Relaxed structures: Au(111) on Ca-ended CaTiO3(010) (orthorhombic perovskite structure)

The metal film is strained to fit the substrate, and the learned potential PET-MAD placed it. DFT then relaxed the substrate's upper half and the film's two nearest planes, with the rest of the film rigid.

The substrate's slab alone (32 Ca, 96 O and 32 Ti atoms), relaxed in r2SCAN+rVV10:
160
Lattice="10.701 0 0 0 10.8694 0 0 0 34.5249" pbc="T T F"
O 1.509 1.164 5.5
O 6.86 1.164 5.5
O 1.167 3.881 5.5
O 6.518 3.881 5.5
O 1.509 6.599 5.5
O 6.86 6.599 5.5
O 1.167 9.316 5.5
O 6.518 9.316 5.5
Ti 0.101 0.08 5.876
Ti 5.452 0.08 5.876
Ti 2.575 2.798 5.876
Ti 7.925 2.798 5.876
Ti 0.101 5.515 5.876
Ti 5.452 5.515 5.876
Ti 2.575 8.232 5.876
Ti 7.925 8.232 5.876
O 4.143 1.426 6.039
O 9.493 1.426 6.039
O 3.884 4.143 6.039
O 9.235 4.143 6.039
O 4.143 6.86 6.039
O 9.493 6.86 6.039
O 3.884 9.578 6.039
O 9.235 9.578 6.039
Ca 2.77 0.173 7.539
Ca 8.121 0.173 7.539
Ca 5.256 2.89 7.539
Ca 10.607 2.89 7.539
Ca 2.77 5.608 7.539
Ca 8.121 5.608 7.539
Ca 5.256 8.325 7.539
Ca 10.607 8.325 7.539
O 2.238 2.638 7.677
O 7.588 2.638 7.677
O 0.438 5.356 7.677
O 5.788 5.356 7.677
O 2.238 8.073 7.677
O 7.588 8.073 7.677
O 0.438 10.79 7.677
O 5.788 10.79 7.677
O 4.225 1.592 9.255
O 9.575 1.592 9.255
O 3.802 4.309 9.255
O 9.152 4.309 9.255
O 4.225 7.027 9.255
O 9.575 7.027 9.255
O 3.802 9.744 9.255
O 9.152 9.744 9.255
Ti 2.691 2.648 9.607
Ti 8.041 2.648 9.607
Ti 5.336 5.365 9.607
Ti 10.687 5.365 9.607
Ti 2.691 8.082 9.607
Ti 8.041 8.082 9.607
Ti 5.336 10.8 9.607
Ti 10.687 10.8 9.607
O 1.546 1.175 9.913
O 6.896 1.175 9.913
O 1.13 3.892 9.913
O 6.481 3.892 9.913
O 1.546 6.61 9.913
O 6.896 6.61 9.913
O 1.13 9.327 9.913
O 6.481 9.327 9.913
O 4.937 0.103 11.477
O 10.287 0.103 11.477
Ca 0.046 2.489 11.477
Ca 5.396 2.489 11.477
O 3.089 2.82 11.477
O 8.439 2.82 11.477
Ca 2.629 5.206 11.477
Ca 7.98 5.206 11.477
O 4.937 5.537 11.477
O 10.287 5.537 11.477
Ca 0.046 7.923 11.477
Ca 5.396 7.923 11.477
O 3.089 8.255 11.477
O 8.439 8.255 11.477
Ca 2.629 10.641 11.477
Ca 7.98 10.641 11.477
O 1.562 1.131 13.087
O 6.912 1.131 13.087
O 1.114 3.849 13.087
O 6.464 3.849 13.087
O 1.562 6.566 13.087
O 6.912 6.566 13.087
O 1.114 9.284 13.087
O 6.464 9.284 13.087
Ti 0.003 0.014 13.396
Ti 5.354 0.014 13.396
Ti 2.671 2.731 13.396
Ti 8.022 2.731 13.396
Ti 0.003 5.449 13.396
Ti 5.354 5.449 13.396
Ti 2.671 8.166 13.396
Ti 8.022 8.166 13.396
O 4.234 1.577 13.685
O 9.585 1.577 13.685
O 3.792 4.294 13.685
O 9.142 4.294 13.685
O 4.234 7.011 13.685
O 9.585 7.011 13.685
O 3.792 9.729 13.685
O 9.142 9.729 13.685
Ca 2.708 0.226 15.251
Ca 8.058 0.226 15.251
O 2.281 2.619 15.287
O 7.632 2.619 15.287
Ca 5.317 2.944 15.251
Ca 10.668 2.944 15.251
O 0.394 5.336 15.287
O 5.744 5.336 15.287
Ca 2.708 5.661 15.251
Ca 8.058 5.661 15.251
O 2.281 8.054 15.287
O 7.632 8.054 15.287
Ca 5.317 8.378 15.251
Ca 10.668 8.378 15.251
O 0.394 10.771 15.287
O 5.744 10.771 15.287
O 4.269 1.632 16.929
O 9.62 1.632 16.929
O 3.756 4.349 16.929
O 9.106 4.349 16.929
O 4.269 7.067 16.929
O 9.62 7.067 16.929
O 3.756 9.784 16.929
O 9.106 9.784 16.929
Ti 2.674 2.661 17.246
Ti 8.024 2.661 17.246
Ti 0 5.378 17.246
Ti 5.351 5.378 17.246
Ti 2.674 8.096 17.246
Ti 8.024 8.096 17.246
Ti 0 10.813 17.246
Ti 5.351 10.813 17.246
O 1.596 1.104 17.478
O 6.946 1.104 17.478
O 1.079 3.822 17.478
O 6.429 3.822 17.478
O 1.596 6.539 17.478
O 6.946 6.539 17.478
O 1.079 9.256 17.478
O 6.429 9.256 17.478
Ca 5.265 2.446 18.901
Ca 10.616 2.446 18.901
Ca 2.759 5.164 18.901
Ca 8.11 5.164 18.901
Ca 5.265 7.881 18.901
Ca 10.616 7.881 18.901
Ca 2.759 10.598 18.901
Ca 8.11 10.598 18.901
O 5.005 0.131 19.1
O 10.356 0.131 19.1
O 3.02 2.848 19.1
O 8.37 2.848 19.1
O 5.005 5.566 19.1
O 10.356 5.566 19.1
O 3.02 8.283 19.1
O 8.37 8.283 19.1

The strained film alone (60 Au atoms), relaxed in r2SCAN+rVV10:
60
Lattice="10.701 0 0 0 10.8694 0 0 0 34.5249" pbc="T T F"
Au 2.527 0.335 21.567
Au 5.38 1.06 21.567
Au 8.234 1.784 21.567
Au 0.386 2.509 21.567
Au 3.24 3.233 21.567
Au 6.094 3.958 21.567
Au 8.947 4.683 21.567
Au 1.1 5.407 21.567
Au 3.953 6.132 21.567
Au 6.807 6.857 21.567
Au 9.661 7.581 21.567
Au 1.813 8.306 21.567
Au 4.667 9.03 21.567
Au 7.52 9.755 21.567
Au 10.374 10.48 21.567
Au 7.023 0.535 23.848
Au 9.876 1.26 23.848
Au 2.029 1.984 23.848
Au 4.882 2.709 23.848
Au 7.736 3.433 23.848
Au 10.59 4.158 23.848
Au 2.742 4.883 23.848
Au 5.596 5.607 23.848
Au 8.449 6.332 23.848
Au 0.602 7.057 23.848
Au 3.456 7.781 23.848
Au 6.309 8.506 23.848
Au 9.163 9.23 23.848
Au 1.315 9.955 23.848
Au 4.169 10.68 23.848
Au 8.671 0.019 26.101
Au 0.824 0.744 26.101
Au 3.677 1.468 26.101
Au 6.531 2.193 26.101
Au 9.384 2.917 26.101
Au 1.537 3.642 26.101
Au 4.391 4.367 26.101
Au 7.244 5.091 26.101
Au 10.098 5.816 26.101
Au 2.25 6.541 26.101
Au 5.104 7.265 26.101
Au 7.957 7.99 26.101
Au 0.11 8.714 26.101
Au 2.964 9.439 26.101
Au 5.817 10.164 26.101
Au 2.488 0.26 28.468
Au 5.342 0.985 28.468
Au 8.195 1.71 28.468
Au 0.348 2.434 28.468
Au 3.202 3.159 28.468
Au 6.055 3.884 28.468
Au 8.909 4.608 28.468
Au 1.061 5.333 28.468
Au 3.915 6.057 28.468
Au 6.769 6.782 28.468
Au 9.622 7.507 28.468
Au 1.775 8.231 28.468
Au 4.628 8.956 28.468
Au 7.482 9.681 28.468
Au 10.335 10.405 28.468
